Relaxed structures from a DFT study of these cases:
- an O vacancy with added F near the interface of Al2O3 on Si(001)
- an O vacancy near the interface of Al2O3 on Si(001)

They can include metastable forms and reference structures, such as a clean host or a free molecule. Learned potentials proposed many of the starting structures, and made any amorphous part.

A periodic cell (Al54FH4O93Si104, charge -1), relaxed in HSE06:
256
Lattice="10.8885 0 0 0 10.8885 0 0.0498 0.3116 31.9149" pbc="T T T"
O 9.582 1.624 0.143
O 1.346 4.18 0.098
O 3.957 7.08 0.16
Si 5.944 10.431 0.468
Si 8.293 2.574 0.64
Si 0.17 5.263 0.573
Si 5.06 5.935 0.558
Si 10.635 0.474 0.691
Si 2.481 3.146 0.722
Si 2.948 8.239 0.733
Si 7.678 8.766 0.665
Si 1.323 6.929 1.846
Si 6.771 1.324 1.875
Si 9.496 4.162 1.938
Si 6.743 6.988 1.879
Si 9.462 9.686 1.883
Si 1.358 1.543 2.018
Si 4.052 4.318 1.971
Si 4.245 9.677 1.985
Si 5.44 2.826 3.179
Si 8.142 5.598 3.2
Si 10.861 8.296 3.194
Si 2.788 0.144 3.252
Si 8.158 0.124 3.344
Si 2.667 5.635 3.325
Si 10.841 2.861 3.373
Si 5.477 8.287 3.386
Si 4.093 1.527 4.627
Si 6.795 4.206 4.561
Si 9.503 6.953 4.594
Si 1.366 9.657 4.563
Si 9.505 1.488 4.7
Si 1.341 4.242 4.677
Si 4.057 6.951 4.682
Si 6.835 9.643 4.718
Si 0.023 0.115 5.974
Si 5.446 0.156 6.004
Si 2.721 2.866 5.997
Si 8.139 2.882 5.994
Si 5.443 5.556 5.963
Si 10.865 5.611 5.995
Si 2.699 8.325 5.993
Si 8.194 8.282 6.034
Si 1.364 1.485 7.349
Si 4.092 4.22 7.343
Si 6.805 1.514 7.372
Si 9.515 4.233 7.351
Si 6.803 6.912 7.35
Si 1.356 6.96 7.36
Si 4.071 9.672 7.351
Si 9.565 9.661 7.357
Si 2.716 0.129 8.719
Si 8.198 0.141 8.701
Si 5.44 2.879 8.715
Si 10.878 2.852 8.697
Si 2.739 5.585 8.694
Si 8.17 5.58 8.725
Si 0.017 8.32 8.727
Si 5.443 8.297 8.695
Si 4.085 1.499 10.045
Si 1.366 4.22 10.035
Si 6.833 9.656 10.042
Si 9.536 1.496 10.101
Si 6.817 4.218 10.082
Si 4.102 6.93 10.078
Si 9.533 6.969 10.061
Si 1.363 9.664 10.108
Si 5.492 0.165 11.368
Si 2.708 2.838 11.388
Si 10.905 5.604 11.376
Si 2.732 8.281 11.434
Si 8.18 8.311 11.441
Si 10.888 0.131 11.485
Si 8.149 2.847 11.454
Si 5.505 5.602 11.451
Si 4.127 4.164 12.693
Si 9.522 4.278 12.718
Si 4.16 9.673 12.68
Si 1.378 1.509 12.818
Si 6.801 1.467 12.841
Si 1.355 6.917 12.793
Si 6.879 6.955 12.86
Si 9.492 9.667 12.855
Si 2.797 5.501 14.019
Si 10.825 2.929 14.07
Si 5.508 8.41 14.109
Si 2.834 10.982 14.063
Si 5.412 2.845 14.159
Si 8.257 5.563 14.228
Si 10.854 8.267 14.171
Si 8.126 11.021 14.278
Si 4.129 6.958 15.264
Si 1.428 4.167 15.384
Si 1.415 9.67 15.366
Si 9.482 1.637 15.52
Si 6.8 4.178 15.507
Si 4.078 1.453 15.565
Si 9.584 6.931 15.69
Si 6.748 9.67 15.724
Si 0.439 0.591 16.436
Si 2.151 2.259 16.605
Si 5.68 5.887 16.632
Si 2.658 8.137 16.614
Si 0.513 5.8 16.759
Si 7.917 2.711 17.009
Si 7.963 8.092 17.033
Si 5.575 0.414 17.107
O 1.556 7.02 17.151
O 6.849 6.886 17.257
O 6.946 1.366 17.498
H 0.111 0.259 17.845
H 4.911 5.335 17.764
O 3.578 8.723 17.787
O 0.451 5.038 18.203
O 2.256 2.333 18.264
O 8.238 3.373 18.415
O 8.5 8.742 18.403
O 5.191 0.355 18.746
Al 1.092 3.646 19.257
O 1.526 10.056 19.302
Al 1.647 0.874 19.357
Al 7.025 0.878 19.413
Al 3.761 8.286 19.447
O 5.463 7.646 19.545
O 8.788 0.595 19.574
O 0.347 2.073 19.62
O 2.529 4.692 19.587
Al 1.196 6.067 19.748
O 5.413 4.72 19.83
O 7.925 5.638 19.816
Al 8.665 9.629 19.946
Al 6.263 6.176 19.995
O 2.278 7.496 20.01
Al 7.615 3.791 20.096
O 10.725 7.219 20.077
O 6.56 2.303 20.28
Al 0.893 8.805 20.383
O 6.927 10.17 20.354
Al 4.456 0.202 20.456
O 2.9 1.028 20.611
Al 9.837 1.62 20.569
Al 3.91 4.427 20.603
O 0.306 4.697 20.562
Al 9.144 6.638 20.658
O 4.319 9.39 20.715
O 10.198 9.622 20.814
O 9.042 3.126 21.046
Al 6.059 8.672 20.995
O 8.138 8.115 21.088
O 4.169 3.029 21.639
O 6.122 6.7 21.726
O 5.248 0.744 21.947
O 10.708 0.938 21.933
O 6.963 4.099 21.999
O 3.439 5.487 22.03
Al 5.886 2.525 22.051
Al 10.506 4.509 22.142
O 1.42 9.263 22.147
Al 2.868 1.906 22.163
O 9.126 5.71 22.186
O 1.605 3.151 22.342
Al 10.656 10.082 22.526
Al 4.7 6.47 22.73
O 6.296 9.158 22.738
O 7.431 1.685 22.82
Al 6.75 10.943 22.837
Al 8.353 3.159 22.862
Al 8.308 8.455 22.895
Al 2.239 4.635 23.064
O 0.777 5.61 23.071
Al 7.29 5.598 23.087
O 8.466 10.249 23.14
O 4.063 7.967 23.233
O 10.092 8.331 23.231
O 10.078 3.171 23.28
Al 0.431 1.838 23.397
Al 2.524 8.786 23.405
O 2.114 1.019 23.526
O 5.433 2.807 23.922
O 5.584 5.586 23.921
O 7.728 7.161 23.939
Al 0.106 7 23.988
Al 5.102 9.21 24.234
O 10.695 11.059 24.246
O 8.044 4.365 24.256
O 3.101 4.178 24.515
O 3.406 9.862 24.543
O 5.918 10.866 24.481
O 1.605 7.789 24.561
Al 4.871 4.252 24.725
Al 9.104 10.6 24.794
F 0.929 2.856 24.931
Al 5.268 1.484 25.031
Al 2.396 0.325 25.257
O 10.334 6.128 25.374
O 3.613 1.644 25.523
Al 8.925 5.055 25.588
Al 7.466 7.706 25.644
O 5.769 8.297 25.619
O 8.55 9.129 25.588
Al 2.383 3.055 25.923
O 8.571 0.667 26.178
Al 2.04 8.241 26.253
O 1.588 9.94 26.34
O 7.788 6.106 26.417
O 6.008 2.098 26.518
O 4.774 4.5 26.474
O 1.891 4.867 26.674
O 3.563 7.376 26.724
O 1.609 1.409 26.77
O 9.876 4.204 26.846
Al 0.29 5.702 26.988
Al 3.51 5.652 27.041
Al 7.407 1.388 27.23
O 0.85 7.428 27.244
Al 8.316 9.797 27.296
Al 5.265 8.092 27.39
Al 0.556 10.971 27.531
O 7.376 8.296 27.591
Al 4.907 2.931 27.687
O 3.121 3.105 27.657
O 10.058 9.743 27.761
Al 9.657 2.978 28.065
Al 7.704 6.597 28.155
O 7.095 10.87 28.199
O 7.947 2.67 28.254
O 5.79 6.59 28.305
O 10.448 1.436 28.376
Al 2.659 1.491 28.411
O 4.748 9.378 28.364
O 9.507 6.887 28.514
Al 10.67 8.191 28.455
O 4.454 1.293 28.572
Al 2.023 4.243 28.713
O 0.552 5.203 28.735
O 3.396 5.389 28.842
O 1.786 10.9 28.904
O 5.661 3.818 29.032
Al 5.454 10.756 29.07
O 8.042 5.235 29.3
Al 5.063 5.46 29.429
O 1.709 2.669 29.549
Al 7.334 3.677 29.61
Al 9.877 5.408 29.649
O 9.949 3.485 29.755
O 0.432 8.656 29.935
Al 0.107 2.036 30
Al 1.351 9.996 30.348
O 5.683 10.932 30.811
O 0.408 0.546 31.057
O 5.539 5.628 31.062
O 7.502 3.244 31.249
O 10.259 6.022 31.219
H 8.148 8.666 31.21
H 3.244 2.8 31.515
O 2.505 9.585 31.532

A periodic cell (Al54FH4O93Si104, charge -1), relaxed in HSE06:
256
Lattice="10.8885 0 0 0 10.8885 0 0.0498 0.3116 31.9149" pbc="T T T"
O 9.585 1.703 0.115
O 1.368 4.232 0.119
O 3.961 7.144 0.154
Si 5.05 5.98 0.543
Si 5.974 10.441 0.504
Si 0.158 5.29 0.551
Si 10.611 0.527 0.665
Si 8.301 2.639 0.676
Si 2.498 3.197 0.74
Si 7.703 8.785 0.688
Si 2.957 8.296 0.752
Si 1.317 6.97 1.826
Si 6.789 1.356 1.889
Si 6.75 7.006 1.876
Si 9.473 9.734 1.892
Si 1.366 1.568 1.992
Si 9.519 4.202 1.965
Si 4.063 4.369 1.984
Si 4.265 9.708 2.013
Si 5.452 2.865 3.181
Si 8.149 5.63 3.211
Si 10.875 8.337 3.192
Si 2.794 0.18 3.252
Si 2.665 5.68 3.321
Si 8.168 0.157 3.36
Si 10.862 2.882 3.373
Si 5.493 8.303 3.396
Si 4.102 1.563 4.624
Si 6.808 4.234 4.57
Si 9.515 6.991 4.592
Si 1.381 9.688 4.567
Si 9.522 1.518 4.707
Si 1.356 4.271 4.673
Si 4.063 6.979 4.687
Si 6.848 9.667 4.724
Si 0.037 0.142 5.978
Si 5.455 0.184 6
Si 2.735 2.898 5.998
Si 8.155 2.91 5.998
Si 5.451 5.582 5.966
Si 10.875 5.638 5.989
Si 8.208 8.311 6.04
Si 2.712 8.355 5.997
Si 1.38 1.513 7.348
Si 4.106 4.245 7.346
Si 6.815 6.937 7.35
Si 6.819 1.537 7.37
Si 9.531 4.261 7.351
Si 1.369 6.983 7.357
Si 4.086 9.701 7.352
Si 9.581 9.687 7.36
Si 2.731 0.155 8.717
Si 8.211 0.164 8.701
Si 5.454 2.9 8.713
Si 10.894 2.877 8.696
Si 2.752 5.609 8.694
Si 8.183 5.604 8.722
Si 0.032 8.341 8.725
Si 5.458 8.323 8.695
Si 4.101 1.52 10.044
Si 1.384 4.239 10.036
Si 6.85 9.677 10.044
Si 9.553 1.517 10.097
Si 6.832 4.239 10.077
Si 4.117 6.952 10.074
Si 9.548 6.991 10.058
Si 1.379 9.686 10.102
Si 5.508 0.187 11.366
Si 2.728 2.857 11.39
Si 8.162 2.867 11.446
Si 0.03 5.622 11.372
Si 5.521 5.623 11.445
Si 2.748 8.303 11.427
Si 8.196 8.329 11.441
Si 10.905 0.149 11.479
Si 4.152 4.181 12.692
Si 9.532 4.295 12.709
Si 4.176 9.691 12.674
Si 1.396 1.523 12.814
Si 6.819 1.488 12.837
Si 1.373 6.935 12.782
Si 6.896 6.969 12.857
Si 9.513 9.684 12.852
Si 2.814 5.52 14.005
Si 10.836 2.944 14.055
Si 5.524 8.426 14.101
Si 2.853 10.996 14.06
Si 5.441 2.868 14.165
Si 8.269 5.572 14.226
Si 10.873 8.277 14.164
Si 8.144 0.151 14.268
Si 4.151 6.966 15.253
Si 1.439 4.184 15.359
Si 1.439 9.671 15.359
Si 9.497 1.655 15.511
Si 6.83 4.191 15.533
Si 4.104 1.471 15.556
Si 9.604 6.934 15.678
Si 6.77 9.684 15.709
Si 0.46 0.602 16.4
Si 2.157 2.274 16.561
Si 5.698 5.905 16.637
Si 2.675 8.131 16.606
Si 0.524 5.795 16.759
Si 7.962 2.721 17.038
Si 7.988 8.102 17.01
Si 5.607 0.432 17.089
O 1.569 7.016 17.13
O 6.863 6.913 17.252
O 6.983 1.373 17.496
H 0.145 0.307 17.824
H 4.922 5.363 17.768
O 3.601 8.701 17.782
O 2.196 2.339 18.22
O 0.465 5.025 18.201
O 8.549 8.75 18.367
O 8.305 3.338 18.46
O 5.207 0.372 18.714
Al 1.639 0.838 19.295
Al 1.086 3.608 19.255
O 1.509 10.02 19.268
Al 7.052 0.87 19.405
Al 3.759 8.246 19.439
O 8.809 0.59 19.601
O 2.525 4.646 19.6
O 5.455 7.593 19.581
O 0.368 2.031 19.683
O 5.418 4.686 19.811
O 7.934 5.595 19.838
Al 1.19 6.024 19.756
Al 8.67 9.613 19.92
Al 6.271 6.131 20.033
O 2.272 7.455 19.977
O 10.718 7.183 20.068
Al 7.667 3.756 20.151
O 6.608 2.281 20.298
Al 0.883 8.761 20.343
O 6.927 10.135 20.267
Al 4.476 11.082 20.409
O 2.933 1.039 20.496
Al 9.857 1.577 20.634
Al 3.926 4.404 20.591
O 0.304 4.654 20.568
Al 9.146 6.611 20.676
O 4.311 9.386 20.669
O 10.196 9.602 20.792
Al 6.048 8.692 20.954
O 9.098 3.107 21.149
O 8.106 8.088 21.055
O 4.18 3.008 21.632
O 6.128 6.602 21.765
O 5.274 0.71 21.906
O 10.645 0.897 22.036
O 6.968 4.033 22.036
O 3.44 5.469 22.015
Al 2.86 1.882 22.061
Al 5.896 2.475 22.066
Al 10.472 4.432 22.145
O 1.411 9.171 22.094
O 9.122 5.676 22.191
O 1.591 3.097 22.381
Al 10.68 10 22.508
O 6.237 9.125 22.708
Al 4.693 6.442 22.753
O 7.41 1.644 22.886
Al 8.242 8.403 22.864
Al 6.707 10.906 22.922
Al 8.371 3.096 22.979
Al 2.211 4.624 23
O 0.759 5.59 23.044
Al 7.271 5.546 23.086
O 4.012 7.938 23.246
O 10.033 8.264 23.153
O 2.197 0.847 23.3
O 8.379 10.161 23.252
O 10.126 3.142 23.413
Al 2.455 8.738 23.404
Al 0.468 1.771 23.502
O 7.663 7.119 23.91
O 5.348 2.713 23.974
O 5.532 5.533 23.966
Al 0.045 6.963 23.964
O 10.785 10.759 24.23
O 8.045 4.368 24.263
Al 5.015 9.155 24.262
O 3.029 4.147 24.47
O 5.758 10.807 24.48
O 1.493 7.826 24.577
Al 4.808 4.183 24.721
O 3.24 9.732 24.697
Al 9.199 10.303 24.837
Al 2.206 0.416 25.061
Al 5.157 1.408 25.116
O 1.101 2.032 25.264
O 10.319 6.101 25.354
O 3.503 1.541 25.639
Al 8.941 4.978 25.639
Al 7.443 7.601 25.617
O 5.762 8.265 25.613
O 8.71 8.83 25.68
Al 2.387 3.107 25.854
O 8.473 0.288 26.176
Al 2.04 8.432 26.201
F 8.603 2.654 26.287
O 7.747 6.031 26.421
O 1.497 10.223 26.427
O 4.583 4.346 26.488
O 5.936 1.992 26.593
O 1.893 4.868 26.688
O 3.512 7.431 26.732
O 9.949 4.431 27.024
Al 0.308 5.792 26.995
Al 3.49 5.704 27.069
Al 7.494 1.397 27.16
O 0.831 7.558 27.203
Al 8.246 9.716 27.301
Al 5.265 8.114 27.408
O 7.265 8.247 27.629
O 2.855 2.852 27.671
Al 4.826 2.858 27.714
Al 0.417 10.87 27.691
Al 9.522 2.977 27.901
O 9.97 9.721 27.938
Al 7.657 6.548 28.142
O 10.628 1.558 28.195
O 5.686 6.524 28.236
O 7.087 10.854 28.188
O 4.733 9.409 28.384
O 7.932 2.444 28.53
O 9.453 6.898 28.542
Al 10.654 8.15 28.508
Al 1.946 4.238 28.708
O 4.487 1.337 28.794
O 3.383 5.278 28.828
O 0.616 5.359 28.791
Al 2.766 1.543 28.906
O 1.772 10.988 28.942
O 5.624 3.784 29.023
Al 5.534 10.744 29.098
O 7.988 5.187 29.265
Al 5.039 5.415 29.422
O 9.957 3.506 29.629
Al 9.857 5.382 29.593
Al 7.294 3.625 29.652
O 1.713 2.74 29.779
O 0.52 8.643 29.932
Al 0.055 2.099 29.961
Al 1.337 10.02 30.397
O 5.717 10.899 30.847
O 0.324 0.561 31.003
O 5.5 5.66 31.045
O 10.21 5.976 31.199
H 8.168 8.702 31.227
O 7.48 3.372 31.33
H 3.328 2.861 31.569
O 2.503 9.687 31.582

A periodic cell (Al54H4O93Si104), relaxed in r2SCAN:
255
Lattice="10.8885 0 0 0 10.8885 0 0.0498 0.3116 31.9149" pbc="T T T"
O 1.481 4.288 0.019
O 4.048 7.123 0.087
Si 0.268 5.336 0.537
Si 5.121 5.96 0.535
Si 6.039 10.438 0.498
Si 8.392 2.594 0.558
Si 3.042 8.304 0.636
Si 7.764 8.772 0.645
Si 10.726 0.444 0.662
Si 2.579 3.221 0.689
Si 6.885 1.354 1.844
Si 1.414 7.005 1.794
Si 6.819 6.995 1.846
Si 1.444 1.575 1.946
Si 9.592 4.184 1.87
Si 9.521 9.71 1.879
Si 4.123 4.369 1.978
Si 4.309 9.701 1.965
Si 5.529 2.858 3.146
Si 2.855 0.178 3.219
Si 8.221 5.602 3.157
Si 0.054 8.331 3.171
Si 8.226 0.149 3.343
Si 0.024 2.874 3.32
Si 2.725 5.69 3.302
Si 5.537 8.293 3.356
Si 6.872 4.23 4.541
Si 1.435 9.694 4.545
Si 4.169 1.555 4.591
Si 1.399 4.27 4.634
Si 9.573 6.971 4.556
Si 9.582 1.515 4.679
Si 4.121 6.977 4.672
Si 6.887 9.658 4.694
Si 5.506 5.574 5.945
Si 0.086 0.139 5.961
Si 5.501 0.173 5.983
Si 2.782 2.892 5.959
Si 8.207 2.901 5.977
Si 0.033 5.626 5.968
Si 8.252 8.295 6.002
Si 2.761 8.353 5.978
Si 1.427 1.512 7.328
Si 4.146 4.238 7.32
Si 9.574 4.255 7.337
Si 6.861 6.932 7.333
Si 1.41 6.978 7.336
Si 4.126 9.696 7.341
Si 9.617 9.677 7.333
Si 6.862 1.53 7.35
Si 2.766 0.15 8.707
Si 8.245 0.15 8.685
Si 0.045 2.87 8.684
Si 5.488 2.89 8.696
Si 2.788 5.6 8.676
Si 8.22 5.595 8.711
Si 0.063 8.331 8.707
Si 5.495 8.312 8.683
Si 4.132 1.515 10.037
Si 1.416 4.237 10.029
Si 6.878 9.67 10.037
Si 9.581 1.509 10.082
Si 6.861 4.231 10.066
Si 4.146 6.944 10.064
Si 9.578 6.984 10.05
Si 1.404 9.68 10.089
Si 5.53 0.176 11.366
Si 2.755 2.85 11.387
Si 8.184 2.853 11.441
Si 0.052 5.613 11.371
Si 5.544 5.61 11.439
Si 2.768 8.293 11.418
Si 8.219 8.318 11.439
Si 0.035 0.14 11.471
Si 4.178 4.171 12.697
Si 9.549 4.283 12.71
Si 4.188 9.684 12.674
Si 1.409 1.517 12.807
Si 6.837 1.477 12.843
Si 1.39 6.93 12.783
Si 6.91 6.96 12.855
Si 9.527 9.68 12.852
Si 2.83 5.508 14.005
Si 10.845 2.929 14.064
Si 5.528 8.413 14.103
Si 2.857 10.99 14.061
Si 5.458 2.852 14.182
Si 8.274 5.557 14.229
Si 10.886 8.276 14.166
Si 8.149 11.023 14.284
Si 4.153 6.958 15.262
Si 1.452 4.178 15.363
Si 1.443 9.674 15.374
Si 9.499 1.64 15.531
Si 4.09 1.468 15.571
Si 6.839 4.178 15.559
Si 9.596 6.937 15.67
Si 6.75 9.675 15.725
Si 0.461 0.597 16.433
Si 2.16 2.279 16.606
Si 2.683 8.134 16.616
Si 0.525 5.809 16.725
Si 5.68 5.882 16.654
Si 7.959 8.077 17.008
Si 5.56 0.42 17.12
Si 7.96 2.695 17.069
O 1.573 7.02 17.159
O 6.842 6.886 17.294
O 6.934 1.372 17.534
H 4.89 5.339 17.777
O 3.609 8.701 17.803
H 0.135 0.286 17.852
O 0.446 5.028 18.16
O 2.221 2.348 18.275
O 8.51 8.725 18.371
O 8.332 3.284 18.508
O 5.154 0.376 18.771
Al 1.609 0.86 19.305
Al 1.006 3.641 19.251
O 1.519 10.035 19.277
Al 6.989 0.85 19.422
Al 3.738 8.242 19.46
O 8.754 0.558 19.57
O 0.309 2.05 19.646
O 5.429 7.575 19.631
O 2.435 4.671 19.659
Al 1.137 6.056 19.719
O 5.348 4.688 19.856
O 7.911 5.547 19.875
Al 8.629 9.569 19.913
O 2.245 7.467 20.002
Al 6.251 6.104 20.07
O 10.687 7.217 20.054
Al 7.68 3.727 20.176
O 6.598 2.275 20.337
Al 0.86 8.776 20.328
O 6.907 10.115 20.318
O 0.114 4.735 20.487
Al 4.382 11.087 20.466
O 2.82 1.021 20.622
Al 9.801 1.554 20.563
Al 3.853 4.415 20.624
Al 9.169 6.523 20.702
O 4.272 9.38 20.715
O 10.157 9.575 20.764
Al 6.016 8.682 20.971
O 8.096 8.028 21.074
O 9.105 3.069 21.21
O 4.113 3.008 21.67
O 6.13 6.563 21.819
O 5.261 0.703 21.924
O 10.614 0.832 21.935
Al 2.698 2.004 22.094
Al 5.852 2.48 22.087
O 6.95 4.014 22.074
Al 10.534 4.347 22.134
O 3.414 5.477 22.07
O 1.364 9.225 22.109
O 1.465 3.281 22.158
O 9.112 5.606 22.256
Al 10.566 9.939 22.48
O 6.232 9.108 22.729
Al 4.685 6.426 22.793
O 7.411 1.635 22.927
Al 8.209 8.371 22.868
Al 6.705 10.904 22.865
Al 8.351 3.096 22.997
Al 2.176 4.644 23.032
Al 7.243 5.528 23.119
O 0.727 5.594 23.064
O 8.398 10.168 23.138
O 10.008 8.255 23.174
O 4.009 7.919 23.277
Al 0.23 1.58 23.444
Al 2.468 8.757 23.361
O 1.997 1.207 23.536
O 10.123 3.053 23.506
O 5.324 2.7 23.968
O 5.481 5.494 24.017
Al 0.045 6.972 23.963
O 7.656 7.109 23.973
Al 5.022 9.191 24.226
O 10.652 10.865 24.221
O 8.001 4.315 24.33
O 3.311 9.93 24.424
O 2.911 3.948 24.465
O 5.861 10.812 24.508
O 1.523 7.832 24.556
Al 4.701 4.137 24.719
Al 9.031 10.524 24.786
Al 5.19 1.402 25.113
Al 2.286 0.389 25.178
O 10.28 6.14 25.365
Al 8.878 5.076 25.617
O 5.696 8.288 25.625
O 8.516 9.082 25.626
O 3.552 1.564 25.718
Al 7.393 7.692 25.657
Al 2.335 3.02 26.041
O 8.532 0.667 26.132
O 1.109 1.642 26.096
Al 1.983 8.31 26.238
O 1.612 10.053 26.374
O 4.516 4.347 26.489
O 7.737 6.114 26.462
O 5.934 2.047 26.59
O 1.854 4.844 26.583
O 3.485 7.395 26.75
O 9.886 4.24 26.839
Al 0.288 5.694 26.943
Al 3.396 5.663 27.075
Al 7.413 1.42 27.22
O 0.795 7.445 27.186
Al 8.297 9.806 27.315
Al 0.543 0.271 27.434
Al 5.196 8.126 27.398
O 7.304 8.334 27.627
Al 4.802 2.89 27.726
O 10.062 9.842 27.741
O 2.879 2.947 27.844
Al 9.683 3.048 28.08
O 7.969 2.721 28.213
Al 7.657 6.649 28.185
O 7.131 10.913 28.229
O 5.702 6.604 28.284
O 4.728 9.463 28.342
O 10.545 1.561 28.422
Al 10.654 8.251 28.396
O 9.461 6.974 28.544
O 0.537 5.231 28.716
O 4.516 1.372 28.823
O 1.818 11.036 28.823
O 3.34 5.341 28.875
Al 2.78 1.575 29.013
O 5.638 3.845 28.981
Al 1.945 4.234 28.968
Al 5.522 10.76 29.118
O 7.998 5.296 29.322
Al 5.032 5.466 29.43
Al 7.315 3.711 29.574
Al 9.845 5.497 29.654
O 9.91 3.586 29.762
O 0.553 8.637 29.828
O 1.662 2.713 29.924
Al 10.849 2.091 30.182
Al 1.411 10.003 30.253
O 5.762 10.895 30.839
O 0.439 0.458 31.02
O 5.566 5.595 31.045
O 7.534 3.201 31.189
O 10.324 6.1 31.199
H 8.222 8.703 31.172
O 2.64 9.631 31.385
H 3.458 2.912 31.53
O 9.788 1.978 31.885
